Relaxed structures from a DFT study of C on Si's site next to interstitial C in Si (Fd-3m)

They can include metastable forms, forms that only their symmetry keeps from distorting, and reference structures, such as a clean host or a free molecule. Many lattices were held, and may come from another functional. Learned potentials proposed many of the starting structures, and made any amorphous part.

A supercell with the defect (2 C and 215 Si atoms, net moment 2 μB), relaxed in HSE06:
217
Lattice="16.3327 0 0 0 0 16.3327 0 -16.3327 0" pbc="T T T"
Si 6.136 -15.651 0.675
Si 0.685 -15.648 0.692
Si 11.552 -15.649 0.695
Si 3.412 -12.921 0.685
Si 8.842 -12.929 0.674
Si 14.287 -12.913 0.695
Si 0.681 -10.197 0.675
Si 6.125 -10.208 0.681
Si 11.568 -10.204 0.674
Si 3.404 -7.491 0.674
Si 8.847 -7.486 0.68
Si 14.29 -7.498 0.674
Si 0.684 -4.781 0.695
Si 6.129 -4.765 0.674
Si 11.559 -4.773 0.684
Si 3.42 -2.045 0.694
Si 8.835 -2.043 0.674
Si 14.287 -2.046 0.692
Si 4.779 -14.287 2.035
Si 10.193 -14.286 2.049
Si 15.652 -14.282 2.042
Si 2.046 -11.554 2.035
Si 7.486 -11.57 2.042
Si 12.925 -11.554 2.049
Si 4.763 -8.847 2.042
Si 10.208 -8.847 2.042
Si 15.652 -8.847 2.042
Si 2.046 -6.14 2.049
Si 7.485 -6.125 2.042
Si 12.925 -6.14 2.034
Si 4.779 -3.407 2.049
Si 10.192 -3.407 2.034
Si 15.652 -3.412 2.042
Si 2.05 -0.681 2.042
Si 7.486 -0.68 2.042
Si 12.921 -0.68 2.042
Si 8.835 -15.651 3.409
Si 3.419 -15.649 3.389
Si 14.287 -15.648 3.392
Si 0.684 -12.913 3.389
Si 6.129 -12.929 3.41
Si 11.56 -12.921 3.399
Si 3.404 -10.203 3.41
Si 8.846 -10.208 3.403
Si 14.29 -10.196 3.409
Si 0.682 -7.498 3.409
Si 6.124 -7.486 3.404
Si 11.568 -7.491 3.41
Si 3.412 -4.773 3.399
Si 8.842 -4.765 3.41
Si 14.287 -4.781 3.389
Si 0.685 -2.046 3.392
Si 6.136 -2.043 3.409
Si 11.551 -2.045 3.388
Si 2.06 -14.273 4.729
Si 12.924 -14.285 4.748
Si 2.047 -3.408 4.748
Si 12.911 -3.422 4.727
Si 15.652 -0.681 4.738
Si 7.482 -14.291 4.78
Si 4.766 -11.567 4.769
Si 10.205 -11.566 4.771
Si 15.656 -11.56 4.758
Si 2.042 -8.851 4.78
Si 7.485 -8.847 4.765
Si 12.93 -8.843 4.78
Si 4.766 -6.128 4.771
Si 10.206 -6.127 4.769
Si 15.648 -6.134 4.757
Si 7.49 -3.402 4.78
Si 4.772 -0.677 4.758
Si 10.199 -0.684 4.757
Si 6.116 -15.653 6.14
Si 0.699 -15.634 6.065
Si 11.56 -15.646 6.101
Si 3.403 -12.93 6.126
Si 8.85 -12.93 6.137
Si 14.285 -12.922 6.102
Si 0.68 -10.216 6.14
Si 6.127 -10.206 6.13
Si 11.569 -10.211 6.137
Si 3.403 -7.483 6.137
Si 8.844 -7.488 6.13
Si 14.292 -7.477 6.14
Si 0.686 -4.773 6.101
Si 6.122 -4.764 6.137
Si 11.569 -4.764 6.126
Si 14.272 -2.061 6.062
Si 3.411 -2.048 6.101
Si 8.855 -2.041 6.14
Si 15.672 -14.283 7.422
Si 15.631 -3.412 7.42
Si 2.05 -0.661 7.422
Si 12.921 -0.702 7.42
Si 4.744 -14.296 7.501
Si 10.219 -14.298 7.489
Si 2.037 -11.588 7.501
Si 7.483 -11.57 7.494
Si 12.936 -11.581 7.489
Si 4.762 -8.85 7.494
Si 10.209 -8.844 7.494
Si 15.652 -8.847 7.495
Si 2.035 -6.114 7.489
Si 7.489 -6.124 7.494
Si 12.934 -6.105 7.501
Si 4.752 -3.396 7.489
Si 10.227 -3.398 7.501
Si 7.486 -0.681 7.495
Si 14.423 -15.787 8.721
Si 0.547 -1.91 8.721
Si 3.368 -15.665 8.853
Si 8.854 -15.654 8.852
Si 0.668 -12.965 8.853
Si 11.638 -13 8.855
Si 6.116 -12.935 8.852
Si 3.398 -10.217 8.852
Si 8.862 -10.223 8.853
Si 14.293 -10.215 8.852
Si 0.679 -7.479 8.852
Si 6.11 -7.471 8.853
Si 11.574 -7.477 8.852
Si 8.856 -4.759 8.852
Si 3.334 -4.695 8.855
Si 14.305 -4.729 8.851
Si 6.117 -2.04 8.852
Si 11.603 -2.028 8.851
C 15.652 -0.681 9.494
Si 1.919 -14.413 10.24
Si 13.052 -14.415 10.178
Si 7.485 -14.293 10.208
Si 4.727 -11.606 10.218
Si 10.245 -11.607 10.199
Si 15.652 -11.586 10.208
Si 2.039 -8.848 10.208
Si 7.486 -8.847 10.208
Si 12.932 -8.847 10.208
Si 4.726 -6.088 10.199
Si 10.246 -6.087 10.217
Si 15.652 -6.109 10.208
Si 7.486 -3.401 10.208
Si 1.919 -3.281 10.178
Si 13.053 -3.28 10.237
Si 4.747 -0.681 10.208
Si 10.224 -0.681 10.208
C 15.653 -0.679 10.919
Si 6.117 -15.655 11.565
Si 11.603 -15.666 11.565
Si 3.334 -12.998 11.561
Si 14.304 -12.966 11.564
Si 8.856 -12.935 11.564
Si 0.678 -10.215 11.565
Si 6.11 -10.223 11.563
Si 11.574 -10.217 11.564
Si 3.397 -7.477 11.564
Si 8.862 -7.471 11.563
Si 14.293 -7.479 11.565
Si 6.115 -4.759 11.565
Si 0.667 -4.729 11.565
Si 11.638 -4.695 11.56
Si 3.367 -2.029 11.564
Si 8.854 -2.04 11.565
Si 0.547 -15.785 11.696
Si 14.425 -1.907 11.692
Si 4.752 -14.298 12.927
Si 10.227 -14.296 12.916
Si 2.035 -11.581 12.927
Si 7.489 -11.57 12.922
Si 12.934 -11.589 12.915
Si 4.762 -8.844 12.922
Si 10.209 -8.849 12.922
Si 15.652 -8.847 12.921
Si 2.037 -6.106 12.916
Si 7.483 -6.123 12.922
Si 12.936 -6.114 12.927
Si 4.743 -3.398 12.915
Si 10.219 -3.396 12.927
Si 7.486 -0.681 12.921
Si 15.632 -14.283 12.996
Si 15.673 -3.411 12.993
Si 2.05 -0.701 12.995
Si 12.922 -0.66 12.994
Si 8.855 -15.654 14.277
Si 3.411 -15.646 14.316
Si 0.686 -12.921 14.316
Si 6.121 -12.931 14.279
Si 11.569 -12.93 14.291
Si 3.402 -10.212 14.279
Si 8.845 -10.206 14.287
Si 14.292 -10.217 14.276
Si 0.679 -7.478 14.277
Si 6.127 -7.487 14.287
Si 11.569 -7.483 14.279
Si 3.403 -4.764 14.291
Si 8.85 -4.764 14.279
Si 14.285 -4.772 14.314
Si 6.116 -2.041 14.276
Si 11.561 -2.048 14.315
Si 14.272 -15.634 14.353
Si 0.699 -2.061 14.352
Si 7.49 -14.291 15.637
Si 4.767 -11.566 15.645
Si 10.206 -11.567 15.648
Si 12.93 -8.852 15.636
Si 2.042 -8.843 15.637
Si 4.766 -6.127 15.648
Si 10.205 -6.128 15.644
Si 7.481 -3.402 15.636
Si 2.048 -14.285 15.669
Si 12.911 -14.272 15.688
Si 15.648 -11.56 15.659
Si 7.486 -8.847 15.652
Si 15.656 -6.133 15.658
Si 2.061 -3.421 15.688
Si 12.924 -3.409 15.669
Si 4.773 -0.684 15.659
Si 10.199 -0.677 15.659
Si 15.652 -0.681 15.678

A supercell with the defect (2 C and 215 Si atoms), relaxed in HSE06:
217
Lattice="16.3327 0 0 0 0 16.3327 0 -16.3327 0" pbc="T T T"
Si 6.136 -15.651 0.674
Si 0.685 -15.648 0.692
Si 11.552 -15.648 0.695
Si 3.412 -12.921 0.685
Si 8.842 -12.929 0.674
Si 14.287 -12.913 0.694
Si 0.681 -10.197 0.675
Si 6.125 -10.208 0.681
Si 11.568 -10.204 0.674
Si 3.404 -7.491 0.674
Si 8.847 -7.486 0.68
Si 14.29 -7.498 0.674
Si 0.684 -4.781 0.695
Si 6.129 -4.765 0.674
Si 11.559 -4.774 0.684
Si 3.42 -2.045 0.694
Si 8.835 -2.043 0.674
Si 14.287 -2.046 0.693
Si 4.779 -14.287 2.035
Si 10.192 -14.286 2.049
Si 15.652 -14.282 2.042
Si 2.046 -11.554 2.035
Si 7.486 -11.57 2.042
Si 12.925 -11.554 2.049
Si 4.763 -8.847 2.042
Si 10.208 -8.847 2.042
Si 15.652 -8.847 2.041
Si 2.046 -6.14 2.049
Si 7.485 -6.125 2.042
Si 12.925 -6.141 2.034
Si 4.779 -3.407 2.049
Si 10.192 -3.407 2.033
Si 15.652 -3.412 2.042
Si 2.051 -0.681 2.042
Si 7.486 -0.68 2.041
Si 12.921 -0.68 2.042
Si 8.835 -15.651 3.409
Si 3.419 -15.649 3.389
Si 14.287 -15.648 3.392
Si 0.684 -12.913 3.389
Si 6.129 -12.929 3.41
Si 11.56 -12.921 3.399
Si 3.404 -10.203 3.41
Si 8.846 -10.208 3.403
Si 14.29 -10.196 3.409
Si 0.682 -7.498 3.409
Si 6.124 -7.486 3.403
Si 11.568 -7.491 3.41
Si 3.412 -4.773 3.399
Si 8.842 -4.765 3.41
Si 14.287 -4.781 3.388
Si 0.685 -2.046 3.392
Si 6.137 -2.043 3.409
Si 11.551 -2.046 3.388
Si 2.06 -14.272 4.728
Si 12.924 -14.285 4.748
Si 2.047 -3.408 4.748
Si 12.91 -3.422 4.727
Si 15.652 -0.681 4.738
Si 7.482 -14.291 4.78
Si 4.766 -11.567 4.769
Si 10.205 -11.566 4.771
Si 15.656 -11.56 4.757
Si 2.042 -8.851 4.78
Si 7.485 -8.847 4.765
Si 12.93 -8.843 4.78
Si 4.766 -6.128 4.771
Si 10.206 -6.127 4.769
Si 15.648 -6.134 4.757
Si 7.49 -3.402 4.78
Si 4.773 -0.677 4.757
Si 10.199 -0.684 4.757
Si 6.116 -15.653 6.14
Si 0.699 -15.634 6.064
Si 11.56 -15.646 6.1
Si 3.403 -12.93 6.126
Si 8.85 -12.93 6.137
Si 14.285 -12.922 6.101
Si 0.68 -10.216 6.14
Si 6.127 -10.206 6.13
Si 11.569 -10.211 6.137
Si 3.403 -7.483 6.137
Si 8.844 -7.488 6.13
Si 14.292 -7.477 6.14
Si 0.687 -4.773 6.1
Si 6.122 -4.764 6.137
Si 11.569 -4.764 6.126
Si 14.272 -2.061 6.062
Si 3.411 -2.048 6.101
Si 8.855 -2.041 6.14
Si 15.673 -14.282 7.421
Si 15.631 -3.412 7.419
Si 2.051 -0.661 7.421
Si 12.92 -0.702 7.419
Si 4.744 -14.296 7.501
Si 10.219 -14.298 7.489
Si 2.037 -11.589 7.501
Si 7.483 -11.571 7.494
Si 12.936 -11.581 7.489
Si 4.762 -8.85 7.494
Si 10.209 -8.844 7.494
Si 15.652 -8.847 7.495
Si 2.035 -6.114 7.489
Si 7.488 -6.124 7.494
Si 12.934 -6.105 7.501
Si 4.752 -3.397 7.489
Si 10.227 -3.398 7.501
Si 7.486 -0.68 7.495
Si 14.423 -15.786 8.718
Si 0.547 -1.911 8.718
Si 3.367 -15.665 8.853
Si 8.854 -15.654 8.852
Si 0.668 -12.965 8.853
Si 11.638 -12.999 8.855
Si 6.116 -12.935 8.852
Si 3.398 -10.217 8.852
Si 8.862 -10.223 8.853
Si 14.293 -10.215 8.852
Si 0.679 -7.479 8.852
Si 6.11 -7.471 8.853
Si 11.574 -7.477 8.852
Si 8.856 -4.759 8.852
Si 3.334 -4.696 8.855
Si 14.304 -4.729 8.851
Si 6.117 -2.04 8.852
Si 11.604 -2.028 8.851
C 15.652 -0.681 9.493
Si 1.919 -14.413 10.24
Si 13.052 -14.415 10.177
Si 7.485 -14.293 10.208
Si 4.727 -11.606 10.218
Si 10.245 -11.607 10.199
Si 15.652 -11.586 10.208
Si 2.039 -8.848 10.208
Si 7.486 -8.847 10.208
Si 12.932 -8.847 10.208
Si 4.727 -6.088 10.199
Si 10.246 -6.087 10.217
Si 15.652 -6.108 10.208
Si 7.486 -3.401 10.208
Si 1.919 -3.282 10.177
Si 13.053 -3.28 10.238
Si 4.747 -0.681 10.208
Si 10.224 -0.681 10.208
C 15.653 -0.679 10.919
Si 6.117 -15.655 11.565
Si 11.603 -15.666 11.565
Si 3.335 -12.998 11.561
Si 14.304 -12.966 11.564
Si 8.856 -12.935 11.564
Si 0.678 -10.215 11.565
Si 6.11 -10.223 11.563
Si 11.574 -10.217 11.564
Si 3.397 -7.477 11.564
Si 8.862 -7.471 11.563
Si 14.293 -7.479 11.565
Si 6.115 -4.759 11.565
Si 0.667 -4.729 11.565
Si 11.638 -4.695 11.56
Si 3.367 -2.029 11.564
Si 8.854 -2.04 11.565
Si 0.548 -15.785 11.698
Si 14.424 -1.908 11.694
Si 4.752 -14.298 12.927
Si 10.227 -14.296 12.916
Si 2.035 -11.581 12.927
Si 7.489 -11.57 12.922
Si 12.934 -11.589 12.914
Si 4.762 -8.844 12.922
Si 10.209 -8.85 12.922
Si 15.652 -8.847 12.921
Si 2.037 -6.106 12.916
Si 7.483 -6.124 12.922
Si 12.936 -6.114 12.927
Si 4.743 -3.398 12.915
Si 10.219 -3.397 12.927
Si 7.486 -0.681 12.921
Si 15.631 -14.282 12.996
Si 15.673 -3.411 12.994
Si 2.05 -0.702 12.996
Si 12.921 -0.66 12.995
Si 8.855 -15.654 14.277
Si 3.411 -15.646 14.316
Si 0.686 -12.921 14.316
Si 6.121 -12.931 14.279
Si 11.569 -12.93 14.291
Si 3.402 -10.212 14.279
Si 8.845 -10.206 14.287
Si 14.292 -10.217 14.275
Si 0.679 -7.478 14.277
Si 6.127 -7.488 14.287
Si 11.569 -7.483 14.279
Si 3.403 -4.764 14.291
Si 8.849 -4.764 14.279
Si 14.285 -4.772 14.315
Si 6.116 -2.041 14.276
Si 11.56 -2.048 14.315
Si 14.272 -15.634 14.353
Si 0.699 -2.061 14.353
Si 7.49 -14.291 15.637
Si 4.767 -11.566 15.645
Si 10.206 -11.567 15.648
Si 12.93 -8.852 15.636
Si 2.042 -8.843 15.637
Si 4.766 -6.127 15.648
Si 10.205 -6.128 15.644
Si 7.481 -3.402 15.636
Si 2.048 -14.285 15.669
Si 12.911 -14.272 15.688
Si 15.648 -11.56 15.659
Si 7.486 -8.847 15.652
Si 15.656 -6.133 15.658
Si 2.061 -3.422 15.688
Si 12.924 -3.409 15.669
Si 4.773 -0.684 15.659
Si 10.199 -0.677 15.659
Si 15.652 -0.681 15.679
